Relaxed structures from a DFT study of Mg on Co's site at the prismatic ⟨a⟩ edge dislocation in Co (P63/mmc)

They can include metastable forms and reference structures, such as a clean host or a free molecule. Learned potentials proposed many of the starting structures, and made any amorphous part.

The defect in the dipole's cell (Co647Mg, net moment 1070.3 μB), relaxed in RPBE with the first 414 atoms held:
648
Lattice="34.2018 0 0 1.196 26.1624 0 0 0 8.156" pbc="T T T"
Co 23.13 1.136 0.001
Co 25.724 1.114 0.001
Co 20.522 1.218 0.001
Co 28.325 1.156 0.001
Co 30.947 1.248 0.001
Co 17.907 1.325 0.001
Co 15.282 1.448 0.001
Co 33.582 1.363 0.001
Co 2.027 1.491 0.001
Co 4.681 1.609 0.001
Co 12.645 1.569 0.001
Co 7.336 1.68 0.001
Co 10.004 1.654 0.001
Co 21.863 3.33 0.001
Co 24.433 3.286 0.001
Co 27.003 3.29 0.001
Co 29.584 3.343 0.001
Co 19.279 3.416 0.001
Co 32.184 3.433 0.001
Co 0.604 3.548 0.001
Co 16.681 3.523 0.001
Co 14.055 3.643 0.001
Co 3.256 3.677 0.001
Co 5.948 3.788 0.001
Co 8.689 3.794 0.001
Co 11.393 3.764 0.001
Co 20.625 5.539 0.001
Co 23.17 5.476 0.001
Co 25.712 5.454 0
Co 28.258 5.478 0
Co 30.814 5.542 0
Co 18.069 5.632 0.001
Co 33.387 5.639 0
Co 15.489 5.74 0.001
Co 1.791 5.756 0
Co 4.462 5.893 0
Co 12.86 5.859 0.001
Co 7.307 5.96 0.001
Co 10.089 5.976 0.001
Co 16.964 7.889 0.001
Co 34.456 7.896 0.001
Co 14.511 8.026 0.001
Co 2.693 8.055 0.001
Co 12.108 8.194 0.001
Co 5.075 8.252 0.001
Co 7.418 8.374 0.002
Co 9.756 8.363 0.001
Co 1.332 10.203 0.001
Co 15.864 10.191 0.001
Co 13.442 10.341 0.001
Co 3.75 10.373 0.001
Co 6.172 10.517 0.001
Co 11.025 10.488 0.001
Co 8.597 10.565 0.001
Co 2.466 12.515 0.001
Co 14.72 12.501 0.001
Co 4.905 12.645 0.001
Co 12.286 12.629 0.001
Co 7.365 12.718 0.001
Co 9.833 12.71 0.001
Co 3.648 14.791 0.001
Co 13.531 14.785 0.001
Co 6.114 14.875 0.001
Co 8.594 14.902 0.001
Co 11.071 14.87 0.001
Co 2.369 16.935 0.001
Co 14.794 16.94 0.001
Co 4.845 17.024 0.001
Co 12.322 17.026 0.001
Co 7.337 17.072 0.001
Co 9.833 17.072 0.001
Co 1.031 19.062 0.001
Co 16.109 19.079 0.001
Co 3.535 19.158 0.001
Co 6.054 19.223 0.001
Co 8.577 19.248 0.001
Co 11.097 19.229 0.001
Co 13.61 19.169 0.001
Co 2.163 21.256 0.001
Co 4.732 21.344 0.001
Co 14.95 21.284 0.001
Co 7.291 21.399 0.001
Co 9.845 21.406 0.001
Co 12.396 21.365 0.001
Co 18.925 23.246 0.001
Co 32.335 23.191 0.001
Co 34.966 23.315 0.001
Co 3.377 23.429 0.001
Co 16.319 23.366 0.001
Co 5.975 23.517 0.001
Co 11.141 23.542 0.001
Co 13.726 23.47 0.001
Co 8.561 23.56 0.001
Co 30.901 25.236 0.001
Co 20.338 25.301 0.001
Co 17.711 25.425 0.001
Co 33.546 25.354 0.001
Co 1.986 25.481 0.001
Co 15.089 25.548 0.001
Co 4.62 25.599 0.001
Co 12.473 25.646 0.001
Co 7.243 25.683 0.001
Co 9.857 25.705 0.001
Co 21.805 0.52 2.04
Co 24.421 0.459 2.04
Co 27.035 0.479 2.04
Co 19.189 0.621 2.04
Co 29.657 0.562 2.04
Co 16.566 0.744 2.04
Co 32.291 0.679 2.04
Co 0.731 0.806 2.04
Co 3.376 0.924 2.04
Co 13.939 0.867 2.04
Co 6.025 1.021 2.04
Co 8.662 1.047 2.04
Co 11.309 0.97 2.04
Co 23.138 2.623 2.04
Co 25.718 2.604 2.04
Co 28.304 2.644 2.04
Co 20.552 2.698 2.04
Co 30.901 2.732 2.04
Co 17.96 2.802 2.04
Co 33.513 2.845 2.04
Co 15.352 2.922 2.04
Co 1.942 2.969 2.04
Co 12.724 3.042 2.04
Co 4.597 3.087 2.04
Co 10.064 3.137 2.04
Co 7.308 3.195 2.04
Co 21.884 4.802 2.04
Co 24.435 4.759 2.039
Co 26.988 4.764 2.04
Co 29.547 4.817 2.04
Co 19.329 4.884 2.04
Co 32.116 4.905 2.04
Co 0.498 5.011 2.04
Co 16.766 4.986 2.04
Co 3.113 5.12 2.04
Co 14.178 5.092 2.04
Co 5.794 5.2 2.04
Co 8.76 5.176 2.04
Co 11.54 5.184 2.04
Co 18.172 7.089 2.04
Co 33.251 7.098 2.04
Co 1.523 7.213 2.04
Co 15.695 7.195 2.04
Co 3.937 7.349 2.04
Co 13.263 7.314 2.04
Co 10.896 7.438 2.04
Co 6.281 7.463 2.041
Co 8.582 7.479 2.041
Co 17.037 9.339 2.04
Co 34.367 9.346 2.04
Co 2.593 9.495 2.04
Co 14.605 9.47 2.04
Co 12.192 9.616 2.04
Co 5.001 9.655 2.04
Co 9.791 9.741 2.04
Co 7.399 9.761 2.041
Co 1.31 11.644 2.04
Co 15.879 11.634 2.04
Co 3.734 11.798 2.04
Co 13.454 11.774 2.04
Co 6.161 11.919 2.04
Co 11.028 11.897 2.04
Co 8.596 11.958 2.04
Co 14.705 13.942 2.04
Co 2.472 13.952 2.04
Co 4.911 14.076 2.04
Co 7.362 14.142 2.04
Co 9.819 14.136 2.04
Co 12.267 14.062 2.04
Co 3.635 16.233 2.04
Co 13.528 16.227 2.04
Co 6.105 16.314 2.04
Co 8.584 16.34 2.04
Co 11.061 16.309 2.04
Co 2.308 18.386 2.04
Co 14.834 18.39 2.04
Co 4.811 18.475 2.04
Co 7.321 18.523 2.04
Co 9.83 18.522 2.04
Co 12.336 18.475 2.04
Co 16.21 20.536 2.04
Co 35.093 20.521 2.04
Co 3.465 20.619 2.04
Co 13.654 20.628 2.04
Co 6.022 20.685 2.04
Co 8.568 20.71 2.04
Co 11.11 20.689 2.04
Co 17.597 22.646 2.04
Co 33.674 22.612 2.04
Co 2.094 22.727 2.04
Co 4.695 22.818 2.04
Co 12.416 22.836 2.04
Co 14.999 22.752 2.04
Co 7.276 22.873 2.04
Co 9.846 22.879 2.04
Co 18.995 24.721 2.04
Co 32.25 24.669 2.04
Co 16.37 24.843 2.04
Co 34.897 24.797 2.04
Co 3.33 24.912 2.04
Co 5.953 25.005 2.04
Co 8.555 25.049 2.04
Co 11.148 25.03 2.04
Co 13.756 24.95 2.04
Co 23.13 1.136 4.079
Co 25.724 1.114 4.079
Co 20.522 1.218 4.079
Co 28.325 1.156 4.079
Co 30.947 1.248 4.079
Co 17.907 1.325 4.079
Co 15.282 1.448 4.079
Co 33.582 1.363 4.079
Co 2.027 1.491 4.079
Co 4.681 1.609 4.079
Co 12.645 1.569 4.079
Co 7.336 1.68 4.079
Co 10.004 1.654 4.079
Co 21.863 3.33 4.079
Co 24.433 3.286 4.079
Co 27.003 3.29 4.079
Co 29.584 3.343 4.079
Co 19.279 3.416 4.079
Co 32.184 3.433 4.079
Co 0.604 3.548 4.078
Co 16.681 3.523 4.079
Co 14.055 3.643 4.079
Co 3.256 3.677 4.079
Co 5.948 3.788 4.079
Co 8.689 3.794 4.079
Co 11.393 3.764 4.079
Co 20.625 5.539 4.079
Co 23.17 5.476 4.079
Co 25.712 5.454 4.078
Co 28.258 5.478 4.078
Co 30.814 5.542 4.078
Co 18.069 5.632 4.079
Co 33.387 5.639 4.078
Co 15.489 5.74 4.079
Co 1.791 5.756 4.078
Co 4.462 5.893 4.078
Co 12.86 5.859 4.079
Co 7.307 5.96 4.079
Co 10.089 5.976 4.079
Co 16.964 7.889 4.079
Co 34.456 7.897 4.079
Co 14.511 8.026 4.079
Co 2.693 8.055 4.079
Co 12.108 8.194 4.079
Co 5.075 8.252 4.079
Co 7.418 8.374 4.08
Co 9.756 8.363 4.079
Co 1.332 10.203 4.079
Co 15.864 10.191 4.079
Co 13.442 10.341 4.079
Co 3.75 10.373 4.079
Co 6.172 10.517 4.079
Co 11.025 10.488 4.079
Co 8.597 10.565 4.079
Co 2.466 12.515 4.079
Co 14.72 12.501 4.079
Co 4.905 12.645 4.079
Co 12.286 12.629 4.079
Co 7.365 12.718 4.079
Co 9.833 12.71 4.079
Co 3.648 14.791 4.079
Co 13.531 14.785 4.079
Co 6.114 14.875 4.079
Co 8.594 14.902 4.079
Co 11.071 14.87 4.079
Co 2.369 16.935 4.079
Co 14.794 16.94 4.079
Co 4.845 17.024 4.079
Co 12.322 17.026 4.079
Co 7.337 17.072 4.079
Co 9.833 17.072 4.079
Co 1.031 19.062 4.079
Co 16.109 19.079 4.079
Co 3.535 19.158 4.079
Co 6.054 19.223 4.079
Co 8.577 19.248 4.079
Co 11.097 19.229 4.079
Co 13.61 19.169 4.079
Co 2.163 21.256 4.079
Co 4.732 21.344 4.079
Co 14.95 21.284 4.079
Co 7.291 21.399 4.079
Co 9.845 21.406 4.079
Co 12.396 21.365 4.079
Co 18.925 23.246 4.079
Co 32.335 23.191 4.079
Co 34.966 23.315 4.079
Co 3.377 23.429 4.079
Co 16.319 23.366 4.079
Co 5.975 23.517 4.079
Co 11.141 23.542 4.079
Co 13.726 23.47 4.079
Co 8.561 23.56 4.079
Co 30.901 25.236 4.079
Co 20.338 25.301 4.079
Co 17.711 25.425 4.079
Co 33.546 25.354 4.079
Co 1.986 25.481 4.079
Co 15.089 25.548 4.079
Co 4.62 25.599 4.079
Co 12.473 25.646 4.079
Co 7.243 25.683 4.079
Co 9.857 25.705 4.079
Co 21.805 0.52 6.118
Co 24.421 0.459 6.118
Co 27.035 0.479 6.118
Co 19.189 0.621 6.118
Co 29.657 0.562 6.118
Co 16.566 0.744 6.118
Co 32.291 0.679 6.118
Co 0.731 0.806 6.118
Co 3.376 0.924 6.118
Co 13.939 0.867 6.118
Co 6.025 1.021 6.118
Co 8.662 1.047 6.118
Co 11.309 0.97 6.118
Co 23.138 2.623 6.118
Co 25.718 2.604 6.118
Co 28.304 2.644 6.118
Co 20.552 2.698 6.118
Co 30.901 2.732 6.118
Co 17.96 2.802 6.118
Co 33.513 2.845 6.118
Co 15.352 2.922 6.118
Co 1.942 2.969 6.118
Co 12.724 3.042 6.118
Co 4.597 3.087 6.118
Co 10.064 3.137 6.118
Co 7.308 3.195 6.118
Co 21.884 4.802 6.118
Co 24.435 4.759 6.117
Co 26.988 4.764 6.118
Co 29.547 4.817 6.118
Co 19.329 4.884 6.118
Co 32.116 4.905 6.118
Co 0.498 5.011 6.118
Co 16.766 4.986 6.118
Co 3.113 5.12 6.118
Co 14.178 5.092 6.118
Co 5.794 5.2 6.118
Co 8.76 5.176 6.118
Co 11.54 5.184 6.118
Co 18.172 7.089 6.118
Co 33.251 7.098 6.118
Co 1.523 7.213 6.118
Co 15.695 7.195 6.118
Co 3.937 7.349 6.118
Co 13.263 7.314 6.118
Co 10.896 7.438 6.118
Co 6.281 7.463 6.119
Co 8.582 7.479 6.119
Co 17.037 9.339 6.118
Co 34.367 9.346 6.118
Co 2.593 9.495 6.118
Co 14.605 9.47 6.118
Co 12.192 9.616 6.118
Co 5.001 9.655 6.118
Co 9.791 9.741 6.118
Co 7.399 9.761 6.119
Co 1.31 11.644 6.118
Co 15.879 11.634 6.118
Co 3.734 11.798 6.118
Co 13.454 11.774 6.118
Co 6.161 11.919 6.118
Co 11.028 11.897 6.118
Co 8.596 11.958 6.118
Co 14.705 13.942 6.118
Co 2.472 13.952 6.118
Co 4.911 14.076 6.118
Co 7.362 14.142 6.118
Co 9.819 14.136 6.118
Co 12.267 14.062 6.118
Co 3.635 16.233 6.118
Co 13.528 16.227 6.118
Co 6.105 16.314 6.118
Co 8.584 16.34 6.118
Co 11.061 16.309 6.118
Co 2.308 18.386 6.118
Co 14.834 18.39 6.118
Co 4.811 18.475 6.118
Co 7.321 18.523 6.118
Co 9.83 18.522 6.118
Co 12.336 18.475 6.118
Co 16.21 20.536 6.118
Co 35.093 20.521 6.118
Co 3.465 20.619 6.118
Co 13.654 20.628 6.118
Co 6.022 20.685 6.118
Co 8.568 20.71 6.118
Co 11.11 20.689 6.118
Co 17.597 22.646 6.118
Co 33.674 22.612 6.118
Co 2.094 22.727 6.118
Co 4.695 22.818 6.118
Co 12.416 22.836 6.118
Co 14.999 22.752 6.118
Co 7.276 22.873 6.118
Co 9.846 22.879 6.118
Co 18.995 24.721 6.118
Co 32.25 24.669 6.118
Co 16.37 24.843 6.118
Co 34.897 24.797 6.118
Co 3.33 24.912 6.118
Co 5.953 25.005 6.118
Co 8.555 25.049 6.118
Co 11.148 25.03 6.118
Co 13.756 24.95 6.118
Co 24.449 7.635 0
Co 26.962 7.633 0
Co 21.943 7.687 0
Co 29.473 7.682 0
Co 19.447 7.779 0.001
Co 31.974 7.774 0
Co 23.218 9.846 0.001
Co 28.181 9.837 0.001
Co 20.755 9.943 0.001
Co 30.647 9.928 0.001
Co 18.301 10.058 0.001
Co 33.101 10.051 0
Co 19.581 12.229 0.002
Co 31.81 12.207 0.001
Co 17.149 12.364 0.001
Co 34.24 12.359 0.001
Co 23.276 14.285 0.029
Co 28.106 14.252 0.026
Co 18.408 14.535 0.001
Co 32.972 14.514 0.001
Co 1.202 14.665 0.001
Co 15.974 14.667 0.001
Co 19.675 16.701 0.001
Co 31.696 16.663 0.001
Co 17.244 16.83 0
Co 34.121 16.813 0
Co 25.712 18.693 0
Co 30.357 18.812 -0.001
Co 21.018 18.859 0
Co 32.765 18.947 0.001
Co 18.585 18.974 0.001
Co 22.725 20.995 0
Co 25.487 20.991 0.001
Co 28.487 20.975 0.001
Co 31.166 21.043 0
Co 20.094 21.079 0.001
Co 17.511 21.183 0.001
Co 33.782 21.15 0.001
Co 24.205 23.037 0
Co 26.961 22.963 0.001
Co 21.547 23.132 0.001
Co 29.682 23.079 0.001
Co 25.615 25.118 0.001
Co 28.25 25.14 0.001
Co 22.965 25.2 0.001
Co 23.18 6.932 2.04
Co 25.704 6.91 2.039
Co 28.229 6.935 2.039
Co 20.668 6.995 2.04
Co 30.748 7.001 2.039
Co 21.953 9.13 2.04
Co 24.445 9.08 2.039
Co 26.948 9.079 2.039
Co 29.444 9.127 2.039
Co 19.486 9.227 2.04
Co 31.916 9.224 2.04
Co 25.689 11.228 2.039
Co 23.204 11.277 2.04
Co 28.177 11.269 2.039
Co 20.75 11.381 2.04
Co 30.638 11.366 2.039
Co 18.309 11.501 2.04
Co 33.083 11.493 2.04
Co 24.429 13.373 2.04
Co 26.94 13.366 2.039
Co 21.989 13.536 2.04
Co 29.387 13.508 2.039
Co 31.821 13.644 2.04
Co 19.561 13.67 2.04
Co 17.135 13.806 2.04
Co 34.247 13.799 2.04
Mg 25.682 15.562 2.039
Co 23.198 15.708 2.04
Co 28.17 15.664 2.039
Co 20.828 15.834 2.04
Co 30.548 15.785 2.039
Co 18.41 15.98 2.04
Co 32.962 15.956 2.04
Co 1.185 16.109 2.04
Co 15.979 16.113 2.04
Co 26.885 17.834 2.04
Co 24.529 17.855 2.039
Co 29.222 17.914 2.039
Co 22.175 17.992 2.04
Co 19.77 18.148 2.04
Co 31.599 18.104 2.04
Co 17.316 18.28 2.04
Co 34.032 18.262 2.04
Co 24.162 20.217 2.041
Co 26.966 20.235 2.038
Co 21.407 20.318 2.04
Co 29.815 20.272 2.04
Co 18.785 20.43 2.04
Co 32.487 20.405 2.04
Co 22.873 22.416 2.04
Co 25.577 22.38 2.04
Co 28.33 22.383 2.04
Co 20.218 22.529 2.04
Co 31.021 22.485 2.04
Co 24.269 24.518 2.04
Co 26.94 24.485 2.04
Co 21.628 24.603 2.04
Co 29.597 24.556 2.04
Co 24.449 7.635 4.079
Co 26.962 7.633 4.078
Co 21.943 7.687 4.079
Co 29.473 7.682 4.079
Co 19.447 7.779 4.079
Co 31.974 7.774 4.079
Co 23.218 9.846 4.078
Co 25.698 9.807 4.081
Co 28.181 9.837 4.078
Co 20.755 9.943 4.079
Co 30.647 9.928 4.078
Co 18.301 10.058 4.079
Co 33.101 10.051 4.079
Co 24.463 12.003 4.082
Co 26.923 11.994 4.081
Co 22.021 12.111 4.081
Co 29.369 12.087 4.081
Co 19.581 12.229 4.078
Co 31.81 12.207 4.078
Co 17.149 12.364 4.079
Co 34.24 12.359 4.079
Co 23.276 14.285 4.05
Co 28.106 14.252 4.052
Co 20.838 14.399 4.081
Co 30.544 14.361 4.081
Co 18.408 14.535 4.079
Co 32.972 14.514 4.079
Co 1.202 14.665 4.079
Co 15.974 14.668 4.079
Co 26.896 16.427 4.132
Co 24.486 16.456 4.132
Co 29.292 16.51 4.082
Co 22.085 16.565 4.084
Co 19.675 16.701 4.079
Co 31.696 16.663 4.078
Co 17.244 16.83 4.08
Co 34.121 16.813 4.079
Co 23.389 18.749 4.082
Co 25.712 18.693 4.079
Co 28.017 18.715 4.083
Co 30.357 18.812 4.08
Co 21.018 18.859 4.08
Co 32.765 18.948 4.079
Co 18.585 18.974 4.079
Co 22.725 20.995 4.08
Co 25.487 20.991 4.079
Co 28.486 20.975 4.079
Co 31.166 21.043 4.079
Co 20.094 21.079 4.079
Co 17.511 21.183 4.079
Co 33.782 21.15 4.079
Co 24.205 23.037 4.08
Co 26.961 22.964 4.079
Co 21.547 23.132 4.079
Co 29.682 23.078 4.079
Co 25.615 25.118 4.079
Co 28.25 25.14 4.079
Co 22.965 25.2 4.079
Co 25.69 14.153 4.153
Co 23.181 6.934 6.118
Co 25.704 6.913 6.117
Co 28.228 6.937 6.117
Co 20.669 6.996 6.118
Co 30.748 7.002 6.117
Co 21.956 9.136 6.118
Co 24.446 9.086 6.117
Co 26.947 9.084 6.117
Co 29.441 9.132 6.117
Co 19.488 9.229 6.118
Co 31.915 9.225 6.118
Co 23.207 11.286 6.118
Co 25.688 11.252 6.118
Co 28.174 11.276 6.117
Co 20.752 11.385 6.118
Co 30.636 11.369 6.117
Co 18.31 11.502 6.118
Co 33.081 11.493 6.118
Co 24.436 13.439 6.117
Co 26.932 13.427 6.117
Co 22.002 13.544 6.118
Co 29.374 13.517 6.117
Co 31.817 13.642 6.117
Co 19.566 13.668 6.118
Co 17.137 13.807 6.118
Co 34.245 13.8 6.118
Co 25.686 15.595 6.118
Co 28.12 15.641 6.117
Co 23.251 15.679 6.117
Co 20.838 15.832 6.118
Co 30.54 15.784 6.117
Co 18.417 15.979 6.118
Co 32.955 15.955 6.118
Co 1.184 16.108 6.118
Co 15.981 16.112 6.118
Co 24.532 17.823 6.117
Co 26.875 17.806 6.118
Co 29.22 17.904 6.117
Co 22.176 17.982 6.118
Co 19.77 18.146 6.118
Co 31.597 18.102 6.118
Co 17.317 18.28 6.118
Co 34.031 18.262 6.118
Co 24.17 20.201 6.118
Co 26.96 20.219 6.117
Co 21.412 20.313 6.118
Co 29.808 20.266 6.118
Co 18.787 20.429 6.118
Co 32.486 20.404 6.118
Co 22.876 22.412 6.118
Co 25.58 22.375 6.118
Co 28.328 22.381 6.118
Co 20.219 22.527 6.118
Co 31.02 22.483 6.118
Co 24.27 24.517 6.118
Co 26.939 24.484 6.118
Co 21.629 24.603 6.118
Co 29.597 24.555 6.118
Co 25.69 14.153 8.082
Co 26.896 16.427 8.103
Co 24.485 16.456 8.103
Co 25.698 9.807 8.153
Co 24.463 12.003 8.153
Co 26.923 11.994 8.153
Co 22.021 12.111 8.154
Co 29.369 12.087 8.154
Co 20.838 14.399 8.154
Co 30.544 14.361 8.154
Co 29.292 16.51 8.152
Co 22.085 16.565 8.152
Co 23.389 18.749 8.154
Co 28.017 18.715 8.151
